Relaxed structures: P-6m2 TaN(10-10) on F-43m ScNiBi(100)

9 cells of TaN(10-10) on 4 of ScNiBi(100), with [0001] along [01-1]; the film is strained by +1.4% and −0.3% in the plane and +0.0% along its normal. The learned potential PET-MAD placed the film on the substrate, for up to three pairs of terminations. DFT then relaxed up to 6 Å on each side of the interface, with the rest of the substrate held and the rest of the film rigid, and the same atoms of each slab alone.

The interface (32 Bi, 45 N, 32 Ni, 32 Sc and 45 Ta atoms), relaxed in r2SCAN+rVV10:
186
Lattice="0 8.7614 0 -8.7614 0 0 0 0 50.4" pbc="T T F"
Ni -2.197 0.004 7.019
Ni -6.578 4.385 7.019
Bi -8.628 0.007 8.057
Bi -4.521 0.01 8.059
Bi -4.247 4.388 8.057
Bi -0.14 4.39 8.059
Sc -2.192 2.108 8.32
Sc -6.573 2.288 8.318
Sc -6.573 6.489 8.32
Sc -2.192 6.668 8.318
Ni -4.384 2.195 9.758
Ni -0.004 2.195 9.758
Ni -4.384 6.575 9.758
Ni -0.003 6.576 9.758
Sc -4.384 0.002 11.247
Sc 0 0.002 11.246
Sc -4.381 4.383 11.246
Sc -0.003 4.383 11.247
Bi -6.574 2.194 11.324
Bi -2.192 2.192 11.325
Bi -6.573 6.573 11.325
Bi -2.193 6.575 11.324
Ni -6.571 0 12.833
Ni -2.19 0 12.833
Ni -6.571 4.381 12.833
Ni -2.19 4.381 12.833
Bi -4.381 0 14.382
Bi 0 0 14.382
Sc -6.571 2.19 14.382
Sc -2.19 2.19 14.382
Bi -4.381 4.381 14.382
Bi 0 4.381 14.382
Sc -6.571 6.571 14.382
Sc -2.19 6.571 14.382
Ni -4.381 2.19 15.931
Ni 0 2.19 15.931
Ni -4.381 6.571 15.931
Ni 0 6.571 15.931
Sc -4.381 0 17.479
Sc 0 0 17.479
Bi -6.571 2.19 17.479
Bi -2.19 2.19 17.479
Sc -4.381 4.381 17.479
Sc 0 4.381 17.479
Bi -6.571 6.571 17.479
Bi -2.19 6.571 17.479
Ni -6.571 0 19.028
Ni -2.19 0 19.028
Ni -6.571 4.381 19.028
Ni -2.19 4.381 19.028
Bi -4.381 0 20.577
Bi 0 0 20.577
Sc -6.571 2.19 20.577
Sc -2.19 2.19 20.577
Bi -4.381 4.381 20.577
Bi 0 4.381 20.577
Sc -6.571 6.571 20.577
Sc -2.19 6.571 20.577
Ni -4.381 2.19 22.126
Ni 0 2.19 22.126
Ni -4.381 6.571 22.126
Ni 0 6.571 22.126
Sc -4.381 0 23.675
Sc 0 0 23.675
Bi -6.571 2.19 23.675
Bi -2.19 2.19 23.675
Sc -4.381 4.381 23.675
Sc 0 4.381 23.675
Bi -6.571 6.571 23.675
Bi -2.19 6.571 23.675
Ni -6.571 0 25.224
Ni -2.19 0 25.224
Ni -6.571 4.381 25.224
Ni -2.19 4.381 25.224
Sc -6.571 2.17 26.716
Sc -2.19 2.19 26.699
Sc -6.571 6.59 26.716
Sc -2.19 6.571 26.699
Bi -8.745 4.38 26.816
Bi -4.397 4.38 26.816
Bi -4.377 -0.001 26.856
Bi -0.004 -0.001 26.856
Ni -8.757 2.215 28.313
Ni -4.383 2.215 28.314
Ni -8.757 6.544 28.313
Ni -4.383 6.544 28.314
Bi -6.57 2.116 29.742
Bi -2.189 2.233 29.674
Bi -2.189 6.521 29.674
Bi -6.57 6.64 29.742
Sc -8.642 4.378 30.118
Sc -4.498 4.378 30.121
Sc -3.96 8.757 30.647
Sc -0.416 8.757 30.647
Ni -2.188 4.378 31.091
Ni -6.568 8.759 31.253
N -3.682 1.382 32.543
N -0.692 1.381 32.542
N -3.695 4.378 32.456
N -0.679 4.378 32.455
N -3.682 7.375 32.542
N -0.692 7.375 32.542
N -6.567 4.378 32.603
N -6.568 1.387 32.678
N -6.568 7.37 32.678
Ta -8.022 2.904 33.248
Ta -5.114 2.904 33.249
Ta -2.187 2.882 33.207
Ta -8.021 5.852 33.248
Ta -5.114 5.852 33.249
Ta -2.187 5.873 33.207
Ta -2.187 8.759 33.293
Ta -8.032 8.759 33.396
Ta -5.104 8.759 33.397
N -2.187 4.378 34.923
N -8.037 1.476 35.018
N -5.098 1.476 35.018
N -2.187 1.457 34.986
N -8.037 4.378 34.96
N -5.099 4.378 34.96
N -8.037 7.28 35.018
N -5.098 7.28 35.018
N -2.187 7.299 34.986
Ta -6.568 2.923 35.821
Ta -3.641 2.922 35.807
Ta -0.733 2.922 35.807
Ta -6.568 5.833 35.821
Ta -3.641 5.834 35.807
Ta -0.733 5.834 35.806
Ta -6.568 8.759 35.872
Ta -3.636 8.759 35.856
Ta -0.738 8.759 35.856
N -6.568 1.458 37.523
N -3.647 1.458 37.523
N -0.727 1.458 37.523
N -6.568 4.378 37.523
N -3.647 4.378 37.523
N -0.727 4.378 37.523
N -6.568 7.299 37.523
N -3.647 7.299 37.523
N -0.727 7.299 37.523
Ta -8.028 2.918 38.369
Ta -5.108 2.918 38.369
Ta -2.187 2.918 38.369
Ta -8.028 5.838 38.369
Ta -5.108 5.838 38.369
Ta -2.187 5.838 38.369
Ta -8.028 8.759 38.369
Ta -5.108 8.759 38.369
Ta -2.187 8.759 38.369
N -8.027 1.461 40.05
N -5.106 1.461 40.05
N -2.186 1.461 40.05
N -8.027 4.381 40.05
N -5.106 4.381 40.05
N -2.186 4.381 40.05
N -8.027 7.302 40.05
N -5.106 7.302 40.05
N -2.186 7.302 40.05
Ta -6.568 2.916 40.9
Ta -3.648 2.916 40.9
Ta -0.727 2.916 40.9
Ta -6.568 5.836 40.9
Ta -3.648 5.836 40.9
Ta -0.727 5.836 40.9
Ta -6.568 8.757 40.9
Ta -3.648 8.757 40.9
Ta -0.727 8.757 40.9
N -6.569 1.459 42.583
N -3.649 1.459 42.583
N -0.728 1.459 42.583
N -6.569 4.38 42.583
N -3.649 4.38 42.583
N -0.728 4.38 42.583
N -6.569 7.3 42.583
N -3.649 7.3 42.583
N -0.728 7.3 42.583
Ta -8.03 2.918 43.406
Ta -5.109 2.918 43.406
Ta -2.189 2.918 43.406
Ta -8.03 5.838 43.406
Ta -5.109 5.838 43.406
Ta -2.189 5.838 43.406
Ta -8.03 8.758 43.406
Ta -5.109 8.758 43.406
Ta -2.189 8.758 43.406

The strained slab of P-6m2 TaN(10-10) alone (45 N and 45 Ta atoms), relaxed in r2SCAN+rVV10:
90
Lattice="0 8.7614 0 -8.7614 0 0 0 0 24" pbc="T T F"
N -6.569 1.46 6.623
N -3.648 1.46 6.623
N -0.728 1.459 6.622
N -6.568 4.38 6.623
N -3.648 4.38 6.622
N -0.727 4.38 6.623
N -6.568 7.3 6.623
N -3.648 7.3 6.623
N -0.727 7.3 6.623
Ta -8.028 0 7.219
Ta -5.108 0 7.218
Ta -2.187 0 7.218
Ta -8.028 2.92 7.219
Ta -5.108 2.92 7.219
Ta -2.187 2.92 7.219
Ta -8.028 5.841 7.219
Ta -5.108 5.841 7.219
Ta -2.187 5.841 7.219
N -8.028 1.46 8.979
N -5.107 1.46 8.979
N -2.187 1.46 8.979
N -8.028 4.38 8.979
N -5.107 4.38 8.979
N -2.187 4.38 8.979
N -8.028 7.3 8.979
N -5.107 7.3 8.979
N -2.187 7.301 8.979
Ta -6.568 -0.001 9.813
Ta -3.647 -0.001 9.813
Ta -0.727 -0.001 9.813
Ta -6.568 2.92 9.813
Ta -3.647 2.92 9.813
Ta -0.727 2.92 9.813
Ta -6.568 5.84 9.813
Ta -3.647 5.84 9.813
Ta -0.727 5.84 9.813
N -6.568 1.46 11.509
N -3.647 1.46 11.509
N -0.727 1.46 11.509
N -6.568 4.38 11.509
N -3.647 4.38 11.509
N -0.727 4.38 11.509
N -6.568 7.301 11.509
N -3.647 7.301 11.509
N -0.727 7.301 11.509
Ta -8.028 -0.001 12.355
Ta -5.108 -0.001 12.355
Ta -2.187 -0.001 12.355
Ta -8.028 2.92 12.355
Ta -5.108 2.92 12.355
Ta -2.187 2.92 12.355
Ta -8.028 5.84 12.355
Ta -5.108 5.84 12.355
Ta -2.187 5.84 12.355
N -8.027 1.463 14.036
N -5.106 1.463 14.036
N -2.186 1.463 14.036
N -8.027 4.383 14.036
N -5.106 4.383 14.036
N -2.186 4.383 14.036
N -8.027 7.304 14.036
N -5.106 7.304 14.036
N -2.186 7.304 14.036
Ta -6.568 2.918 14.887
Ta -3.648 2.918 14.887
Ta -0.727 2.918 14.887
Ta -6.568 5.838 14.887
Ta -3.648 5.838 14.887
Ta -0.727 5.838 14.887
Ta -6.568 8.759 14.887
Ta -3.648 8.759 14.887
Ta -0.727 8.759 14.887
N -6.569 1.461 16.569
N -3.649 1.461 16.569
N -0.728 1.461 16.569
N -6.569 4.381 16.569
N -3.649 4.381 16.569
N -0.728 4.381 16.569
N -6.569 7.302 16.569
N -3.649 7.302 16.569
N -0.728 7.302 16.569
Ta -8.03 2.919 17.392
Ta -5.109 2.919 17.392
Ta -2.189 2.919 17.392
Ta -8.03 5.84 17.392
Ta -5.109 5.84 17.392
Ta -2.189 5.84 17.392
Ta -8.03 8.76 17.392
Ta -5.109 8.76 17.392
Ta -2.189 8.76 17.392
